Relaxed structures: P213 CoSi(111) on P-3m1 NiTe2(0001)

3 cells of CoSi(111) on 7 of NiTe2(0001), with [1-21] along [5-4-10]; the film is strained by −5.0% and −5.0% in the plane and +4.4% along its normal. The learned potential PET-MAD placed the film on the substrate, for up to three pairs of terminations. DFT then relaxed up to 6 Å on each side of the interface, with the rest of the substrate held and the rest of the film rigid, and the same atoms of each slab alone.

The strained slab of P213 CoSi(111) alone (60 Co and 60 Si atoms), relaxed in r2SCAN+rVV10:
120
Lattice="-1.9245 10.0001 0 -7.6981 -6.6667 0 0 0 25.6" pbc="T T F"
Co -6.037 -2.065 6.693
Co -8.398 -1.509 6.689
Co -2.625 -0.397 6.689
Co -6.736 0.258 6.692
Co -0.963 1.369 6.692
Co -4.112 3.49 6.693
Co -6.474 4.047 6.689
Co -4.812 5.814 6.692
Co -2.188 9.046 6.693
Si -5.039 -3.911 7.208
Si -7.561 -3.51 7.207
Si -4.722 -0.339 7.209
Si -8.888 0.533 7.208
Si -3.114 1.644 7.208
Si -5.636 2.046 7.207
Si -8.571 4.106 7.209
Si -2.798 5.217 7.209
Si -3.712 7.602 7.207
Co -3.849 -2.217 8.106
Co -7.698 2.228 8.106
Co -1.924 3.339 8.106
Si -7.057 -1.105 8.399
Si -1.283 0.006 8.399
Si -5.132 4.45 8.399
Co -7.8 -4.836 9.149
Co -3.453 0.116 9.15
Co -5.875 0.719 9.149
Co -7.302 4.56 9.15
Co -1.529 5.671 9.15
Co -3.951 6.275 9.149
Co -6.066 -3.04 9.152
Co -4.142 2.516 9.152
Co -2.217 8.072 9.152
Si -8.23 -2.838 9.962
Si -2.456 -1.727 9.962
Si -4.97 -1.256 9.962
Si -7.97 0.777 9.962
Si -2.196 1.888 9.962
Si -6.305 2.718 9.962
Si -8.819 3.189 9.962
Si -3.046 4.3 9.962
Si -6.045 6.332 9.962
Co -7.057 -1.105 10.734
Co -1.284 0.006 10.734
Co -5.132 4.45 10.734
Si -6.417 -4.439 10.957
Si -4.492 1.116 10.957
Si -2.568 6.672 10.957
Co -5.248 -2.64 11.784
Co -3.518 -0.796 11.783
Co -6.635 1.23 11.785
Co -9.097 1.805 11.784
Co -0.861 2.342 11.785
Co -3.323 2.916 11.784
Co -7.367 3.649 11.783
Co -1.594 4.76 11.783
Co -4.71 6.786 11.785
Si -7.59 -6.181 12.618
Si -7.338 -2.551 12.618
Si -5.665 -0.625 12.618
Si -8.17 -0.139 12.617
Si -2.396 0.973 12.617
Si -5.414 3.005 12.618
Si -3.741 4.93 12.618
Si -6.245 5.417 12.617
Si -3.489 8.561 12.618
Co -6.417 -4.438 13.356
Co -4.492 1.117 13.356
Co -2.568 6.673 13.356
Si -3.85 -2.215 13.591
Si -7.699 2.229 13.591
Si -1.926 3.34 13.591
Co -5.995 -2.103 14.418
Co -8.452 -1.525 14.418
Co -2.679 -0.414 14.418
Co -6.723 0.313 14.417
Co -0.95 1.425 14.417
Co -4.071 3.452 14.418
Co -6.528 4.031 14.418
Co -4.799 5.869 14.417
Co -2.146 9.008 14.418
Si -5.023 -3.962 15.234
Si -7.526 -3.47 15.235
Si -4.776 -0.33 15.236
Si -8.872 0.483 15.234
Si -3.098 1.594 15.234
Si -5.602 2.086 15.235
Si -8.626 4.115 15.236
Si -2.852 5.226 15.236
Si -3.677 7.641 15.235
Co -3.85 -2.217 15.917
Co -7.699 2.227 15.917
Co -1.925 3.338 15.917
Si -7.058 -1.104 16.224
Si -1.284 0.007 16.224
Si -5.133 4.452 16.224
Co -7.804 -4.815 17.023
Co -6.048 -3.048 17.02
Co -3.472 0.103 17.021
Co -5.88 0.74 17.023
Co -4.124 2.508 17.02
Co -7.321 4.547 17.021
Co -1.547 5.658 17.021
Co -3.955 6.296 17.023
Co -2.199 8.063 17.02
Si -8.271 -2.842 17.959
Si -2.498 -1.73 17.959
Si -4.948 -1.287 17.955
Si -7.956 0.81 17.957
Si -2.183 1.921 17.957
Si -6.347 2.714 17.959
Si -8.797 3.157 17.955
Si -3.024 4.269 17.955
Si -6.032 6.366 17.957
Co -7.057 -1.107 18.412
Co -1.283 0.004 18.412
Co -5.132 4.449 18.412
Si -6.42 -4.432 18.868
Si -4.496 1.124 18.868
Si -2.571 6.679 18.868

The interface (60 Co, 21 Ni, 60 Si and 42 Te atoms), relaxed in r2SCAN+rVV10:
183
Lattice="-1.9245 10.0001 0 -7.6981 -6.6667 0 0 0 40.96" pbc="T T F"
Te -7.698 -2.228 6.657
Te -3.849 -2.228 6.657
Te -5.774 1.106 6.657
Te -1.925 1.106 6.657
Te -7.698 4.439 6.657
Te -3.849 4.439 6.657
Te -1.925 7.772 6.657
Ni -5.773 -3.341 7.984
Ni -7.697 -0.007 7.984
Ni -3.848 -0.007 7.984
Ni -5.773 3.326 7.984
Ni -1.924 3.326 7.984
Ni -3.848 6.659 7.984
Ni -1.924 9.993 7.984
Te -7.699 -4.45 9.263
Te -5.775 -1.116 9.263
Te -1.926 -1.116 9.263
Te -7.699 2.217 9.263
Te -3.85 2.217 9.263
Te -5.775 5.55 9.263
Te -1.926 5.55 9.263
Te -7.698 -2.222 11.997
Te -3.849 -2.222 11.997
Te -5.773 1.111 11.997
Te -1.924 1.111 11.997
Te -7.698 4.444 11.997
Te -3.849 4.444 11.997
Te -1.925 7.778 11.997
Ni -5.773 -3.333 13.299
Ni -7.698 0 13.299
Ni -3.849 0 13.299
Ni 0 0 13.299
Ni -5.773 3.333 13.299
Ni -1.925 3.333 13.299
Ni -3.849 6.667 13.299
Te -7.698 -4.445 14.601
Te -5.774 -1.111 14.601
Te -1.924 -1.111 14.601
Te -7.698 2.222 14.601
Te -3.849 2.222 14.601
Te -5.773 5.556 14.601
Te -1.924 5.556 14.601
Te -5.808 0.947 17.09
Te -1.742 1.153 17.091
Te -3.937 4.547 17.094
Te -1.902 7.764 17.325
Te -7.527 -2.265 17.533
Te -3.922 -2.338 17.482
Te -7.733 4.579 17.537
Ni -3.75 -0.009 18.291
Ni -1.937 3.389 18.341
Ni -5.787 3.272 18.353
Ni -7.676 0.012 18.642
Ni -3.823 6.631 18.626
Ni -1.936 9.968 18.642
Ni -5.72 -3.337 19.21
Te -3.828 2.2 19.313
Te -1.923 -1.057 19.914
Te -7.617 2.154 19.946
Te -1.992 5.513 19.938
Te -5.896 -0.798 20.339
Te -5.399 5.456 20.324
Te -7.969 -4.783 20.375
Si -5.779 -3.356 21.621
Si -1.925 7.764 21.691
Si -3.851 2.204 21.797
Co -0.993 -0.332 22.441
Co -7.478 1.013 22.448
Co -5.043 0.385 22.477
Co -1.684 2.081 22.495
Co -4.823 4.148 22.479
Co -3.068 5.951 22.453
Co -5.577 6.53 22.544
Co -6.936 -5.127 22.569
Co -6.734 -1.453 22.555
Si -8.701 -0.779 23.223
Si -2.955 0.322 23.194
Si -5.925 2.375 23.192
Si -8.455 2.831 23.224
Si -2.665 3.925 23.201
Si -4.011 7.906 23.211
Si -7.874 -3.178 23.278
Si -4.575 -1.619 23.272
Si -6.791 4.747 23.274
Co -5.771 -3.35 24.085
Co -3.85 2.208 24.13
Co -1.926 7.765 24.064
Si -6.415 0.007 24.291
Si -0.66 1.081 24.299
Si -4.47 5.534 24.29
Co -3.536 -2.544 25.104
Co -7.584 -1.812 25.106
Co -1.823 -0.718 25.079
Co -4.256 -0.134 25.096
Co -7.392 1.914 25.082
Co -1.616 3.023 25.1
Co -5.669 3.733 25.096
Co -8.118 4.315 25.108
Co -2.328 5.426 25.085
Si -7.17 -3.832 25.94
Si -5.491 -1.896 25.939
Si -8.503 0.135 25.935
Si -2.732 1.24 25.941
Si -5.243 1.725 25.941
Si -9.347 2.545 25.935
Si -3.568 3.659 25.941
Si -6.578 5.684 25.939
Si -3.315 7.277 25.936
Co -6.411 -0.01 26.668
Co -0.645 1.095 26.67
Co -4.486 5.537 26.668
Si -3.203 -1.127 26.912
Si -7.057 3.315 26.912
Si -1.284 4.433 26.913
Co -6.108 -4.772 27.755
Co -4.372 -2.927 27.755
Co -6.837 -2.345 27.756
Co -4.184 0.784 27.755
Co -8.222 1.517 27.755
Co -2.448 2.628 27.755
Co -4.912 3.211 27.756
Co -2.259 6.339 27.755
Co -2.988 8.766 27.756
Si -8.058 -4.124 28.576
Si -5.303 -0.981 28.577
Si -7.806 -0.494 28.577
Si -2.033 0.617 28.577
Si -6.133 1.431 28.576
Si -9.152 3.464 28.577
Si -3.378 4.575 28.577
Si -5.882 5.061 28.577
Si -4.209 6.987 28.576
Co -3.207 -1.126 29.29
Co -7.056 3.319 29.29
Co -1.283 4.43 29.29
Si -5.771 -3.348 29.55
Si -3.847 2.208 29.55
Si -1.923 7.764 29.55
Co -6.946 -5.151 30.366
Co -6.747 -1.431 30.366
Co -0.974 -0.32 30.366
Co -5.021 0.404 30.366
Co -7.473 0.982 30.367
Co -1.699 2.093 30.367
Co -4.822 4.124 30.366
Co -3.097 5.96 30.366
Co -5.548 6.537 30.367
Si -7.872 -3.202 31.198
Si -4.599 -1.603 31.199
Si -8.699 -0.795 31.198
Si -2.925 0.317 31.198
Si -5.947 2.353 31.198
Si -8.448 2.841 31.199
Si -2.674 3.953 31.199
Si -6.774 4.761 31.198
Si -4.023 7.909 31.198
Co -5.773 -3.349 31.866
Co -3.848 2.206 31.866
Co -1.924 7.762 31.866
Si -6.414 -0.014 32.176
Si -0.64 1.097 32.176
Si -4.489 5.541 32.176
Co -3.568 -2.525 32.96
Co -7.589 -1.849 32.959
Co -1.815 -0.737 32.959
Co -4.238 -0.115 32.961
Co -7.417 1.92 32.96
Co -1.643 3.031 32.96
Co -5.664 3.707 32.959
Co -8.087 4.329 32.961
Co -2.314 5.44 32.961
Si -7.174 -3.812 33.879
Si -5.477 -1.903 33.879
Si -8.52 0.117 33.884
Si -2.746 1.228 33.884
Si -5.249 1.743 33.879
Si -9.326 2.542 33.879
Si -3.553 3.653 33.879
Si -6.595 5.673 33.884
Si -3.325 7.299 33.879
Co -6.414 -0.015 34.358
Co -0.641 1.097 34.358
Co -4.49 5.541 34.358

The strained slab of P213 CoSi(111) alone (60 Co and 60 Si atoms), relaxed in r2SCAN+rVV10:
120
Lattice="-1.9245 10.0001 0 -7.6981 -6.6667 0 0 0 25.6" pbc="T T F"
Si -5.766 -3.34 6.414
Si -3.841 2.216 6.414
Si -1.917 7.771 6.414
Co -6.987 -5.122 7.321
Co -6.692 -1.394 7.317
Co -0.918 -0.283 7.317
Co -5.063 0.434 7.321
Co -7.462 0.927 7.311
Co -1.688 2.038 7.311
Co -4.767 4.162 7.317
Co -3.138 5.99 7.321
Co -5.537 6.483 7.311
Si -7.854 -3.154 7.875
Si -4.555 -1.632 7.874
Si -8.734 -0.801 7.878
Si -2.961 0.31 7.878
Si -5.929 2.402 7.874
Si -8.404 2.813 7.874
Si -2.63 3.924 7.874
Si -6.81 4.754 7.878
Si -4.005 7.957 7.875
Co -5.765 -3.342 8.81
Co -3.841 2.214 8.81
Co -1.916 7.769 8.81
Si -6.406 -0.008 9.084
Si -0.632 1.103 9.084
Si -4.481 5.547 9.084
Co -3.552 -2.521 9.82
Co -7.582 -1.839 9.818
Co -1.809 -0.728 9.817
Co -4.233 -0.111 9.825
Co -7.401 1.923 9.82
Co -1.628 3.035 9.82
Co -5.658 3.717 9.817
Co -8.082 4.333 9.825
Co -2.309 5.445 9.825
Si -7.162 -3.827 10.673
Si -5.486 -1.889 10.671
Si -8.493 0.135 10.672
Si -2.719 1.246 10.672
Si -5.238 1.729 10.673
Si -9.334 2.555 10.671
Si -3.561 3.666 10.671
Si -6.568 5.691 10.672
Si -3.313 7.284 10.673
Co -6.405 -0.009 11.414
Co -0.631 1.102 11.414
Co -4.48 5.546 11.414
Si -3.197 -1.123 11.642
Si -7.046 3.322 11.642
Si -1.273 4.433 11.642
Co -6.099 -4.768 12.49
Co -4.363 -2.923 12.49
Co -6.828 -2.341 12.491
Co -4.175 0.788 12.49
Co -8.212 1.521 12.49
Co -2.439 2.632 12.49
Co -4.903 3.215 12.491
Co -2.25 6.343 12.49
Co -2.979 8.771 12.491
Si -8.049 -4.12 13.311
Si -5.294 -0.977 13.312
Si -7.797 -0.49 13.312
Si -2.024 0.621 13.312
Si -6.124 1.436 13.311
Si -9.143 3.468 13.312
Si -3.369 4.579 13.312
Si -5.873 5.066 13.312
Si -4.2 6.991 13.311
Co -3.198 -1.122 14.025
Co -7.047 3.323 14.025
Co -1.274 4.434 14.025
Si -5.762 -3.343 14.285
Si -3.838 2.212 14.285
Si -1.913 7.768 14.285
Co -6.937 -5.147 15.101
Co -6.738 -1.427 15.101
Co -0.964 -0.316 15.101
Co -5.012 0.409 15.101
Co -7.464 0.986 15.103
Co -1.69 2.097 15.103
Co -4.814 4.128 15.101
Co -3.088 5.964 15.101
Co -5.539 6.542 15.103
Si -7.863 -3.198 15.933
Si -4.59 -1.599 15.934
Si -8.69 -0.79 15.933
Si -2.916 0.321 15.933
Si -5.938 2.357 15.933
Si -8.439 2.846 15.934
Si -2.666 3.957 15.934
Si -6.765 4.765 15.933
Si -4.014 7.913 15.933
Co -5.764 -3.345 16.602
Co -3.839 2.21 16.602
Co -1.915 7.766 16.602
Si -6.405 -0.01 16.911
Si -0.631 1.101 16.911
Si -4.481 5.546 16.911
Co -3.559 -2.521 17.695
Co -7.58 -1.844 17.694
Co -1.806 -0.733 17.694
Co -4.229 -0.111 17.696
Co -7.408 1.924 17.695
Co -1.634 3.035 17.695
Co -5.655 3.711 17.694
Co -8.078 4.333 17.696
Co -2.305 5.445 17.696
Si -7.165 -3.808 18.614
Si -5.468 -1.899 18.614
Si -8.511 0.121 18.619
Si -2.737 1.232 18.619
Si -5.24 1.747 18.614
Si -9.317 2.546 18.614
Si -3.544 3.657 18.614
Si -6.586 5.677 18.619
Si -3.316 7.303 18.614
Co -6.405 -0.01 19.093
Co -0.632 1.101 19.093
Co -4.481 5.545 19.093
